Relaxed crystal structures

LaHfO2N (Ima2), relaxed in r2SCAN:
{"group": "Ima2", "cell": {"a": 5.847, "b": 5.872, "c": 8.098}, "sites": [["La", "4b", 0.25, 0.7698, 0.25], ["Hf", "4b", 0.25, 0.235, 0], ["N", "4a", 0, 0, 0.0576], ["O", "4a", 0, 0, 0.4396], ["O", "4b", 0.25, 0.3542, 0.2462]]}

AcSiO2N (P21), relaxed in r2SCAN:
{"group": "P2_1", "cell": {"a": 6.709, "b": 4.743, "c": 5.045, "beta": 110.55}, "sites": [["Ac", "2a", 0.2637, 0.946, 0.5706], ["Si", "2a", 0.1324, 0.3972, 0.0111], ["N", "2a", 0.1073, 0.0384, 1.007], ["O", "2a", 0.3466, 0.4861, 0.2806], ["O", "2a", 0.1669, 0.4681, 0.7074]]}

AcSiO2N (Cmc21), relaxed in r2SCAN:
{"group": "Cmc2_1", "cell": {"a": 5.205, "b": 11.863, "c": 4.698}, "sites": [["Ac", "4a", 0, 0.1579, 0], ["Si", "4a", 0, 0.4281, 0.0706], ["O", "8b", 0.2466, 0.3445, 0.9923], ["N", "4a", 0, 0.4403, 0.431]]}

AcSiO2N (C2), relaxed in r2SCAN:
{"group": "C2", "cell": {"a": 10.309, "b": 4.772, "c": 6.635, "beta": 110.48}, "sites": [["Ac", "2a", 0, 0.8802, 0], ["Ac", "2b", 0, 0.426, 0.5], ["Si", "4c", 0.7503, 0.3775, 0.8634], ["N", "4c", 0.7292, 0.0266, 0.8908], ["O", "4c", 0.8801, 0.4413, 0.778], ["O", "4c", 0.5976, 0.4704, 0.6908]]}

AcGeO2N (P21), relaxed in r2SCAN:
{"group": "P2_1", "cell": {"a": 6.835, "b": 4.846, "c": 5.13, "beta": 108.98}, "sites": [["Ac", "2a", 0.2622, 0.946, 0.5663], ["Ge", "2a", 0.1356, 0.413, 0.0093], ["N", "2a", 0.1235, 0.0363, 0.0132], ["O", "2a", 0.3642, 0.5188, 0.2742], ["O", "2a", 0.1575, 0.4764, 0.6735]]}

LaThO2N (P3m1), relaxed in r2SCAN:
{"group": "P3m1", "cell": {"a": 3.933, "c": 6.066}, "sites": [["Th", "1b", "1/3", "2/3", 0.24], ["La", "1c", "2/3", "1/3", 0.7405], ["O", "1b", "1/3", "2/3", 0.6335], ["N", "1c", "2/3", "1/3", 0.336], ["O", "1a", 0, 0, -0.0067]]}

AlHfO2N (C2/m), relaxed in r2SCAN:
{"group": "C2/m", "cell": {"a": 12.802, "b": 3.169, "c": 5.931, "beta": 102.79}, "sites": [["Al", "4i", 0.086, 0, 0.7835], ["Hf", "4i", 0.3421, 0, 0.6795], ["O", "4i", 0.1502, 0, 0.0812], ["O", "4i", 0.4857, 0, 0.2477], ["N", "4i", 0.8306, 0, 0.4319]]}

La3ThO5N (Pm), relaxed in r2SCAN:
{"group": "Pm", "cell": {"a": 6.835, "b": 3.926, "c": 6.096, "beta": 89.87}, "sites": [["Th", "1a", 0.33, 0, 0.247], ["La", "1b", 0.8431, 0.5, 0.2451], ["N", "1b", 0.1764, 0.5, 0.3497], ["O", "1a", 0.6622, 0, 0.3462], ["La", "1a", 0.6679, 0, 0.7519], ["La", "1b", 0.1695, 0.5, 0.7484], ["O", "1a", 0.3419, 0, 0.6389], ["O", "1b", 0.8313, 0.5, 0.649], ["O", "1a", 0.0149, 0, 0.0033], ["O", "1b", 0.4954, 0.5, -0.0012]]}

LaTh2O4N (R3m), relaxed in r2SCAN:
{"group": "R3m", "cell": {"a": 3.944, "c": 27.919}, "sites": [["Th", "3a", 0, 0, 0], ["Th", "3a", 0, 0, 0.7777], ["La", "3a", 0, 0, 0.2192], ["N", "3a", 0, 0, 0.0893], ["O", "3a", 0, 0, 0.6944], ["O", "3a", 0, 0, 0.3045], ["O", "3a", 0, 0, 0.9092], ["O", "3a", 0, 0, 0.4978]]}

AcTh2O4N (R3m), relaxed in r2SCAN:
{"group": "R3m", "cell": {"a": 3.988, "c": 28.344}, "sites": [["Th", "3a", 0, 0, 0], ["Th", "3a", 0, 0, 0.7752], ["Ac", "3a", 0, 0, 0.2181], ["N", "3a", 0, 0, 0.089], ["O", "3a", 0, 0, 0.6946], ["O", "3a", 0, 0, 0.3067], ["O", "3a", 0, 0, 0.9127], ["O", "3a", 0, 0, 0.4971]]}

LaTh2O4N (Imm2), relaxed in r2SCAN:
{"group": "Imm2", "cell": {"a": 3.897, "b": 12.233, "c": 5.716}, "sites": [["La", "2a", 0, 0, 0.98], ["Th", "4d", 0, 0.3239, 0.0533], ["N", "2b", 0, 0.5, 0.2353], ["O", "4d", 0, 0.1525, 0.2903], ["O", "4d", 0, 0.1796, 0.7842]]}

LaTh2O4N (Cm), relaxed in r2SCAN:
{"group": "Cm", "cell": {"a": 13.493, "b": 3.873, "c": 5.788, "beta": 115.28}, "sites": [["La", "2a", 0, 0, 0.98], ["Th", "2a", 0.3125, 0, 0.3594], ["Th", "2a", 0.6763, 0, 0.7345], ["O", "2a", 0.4936, 0, 0.7339], ["O", "2a", 0.1449, 0, 0.4297], ["O", "2a", 0.8517, 0, 0.146], ["N", "2a", 0.1729, 0, 0.9578], ["O", "2a", 0.8189, 0, 0.6048]]}

LaTh2O4N (R3m), relaxed in r2SCAN:
{"group": "R3m", "cell": {"a": 3.907, "c": 28.626}, "sites": [["Th", "3a", 0, 0, 0], ["Th", "3a", 0, 0, 0.7808], ["La", "3a", 0, 0, 0.2209], ["O", "3a", 0, 0, 0.086], ["O", "3a", 0, 0, 0.6966], ["O", "3a", 0, 0, 0.3064], ["O", "3a", 0, 0, 0.9129], ["N", "3a", 0, 0, 0.491]]}
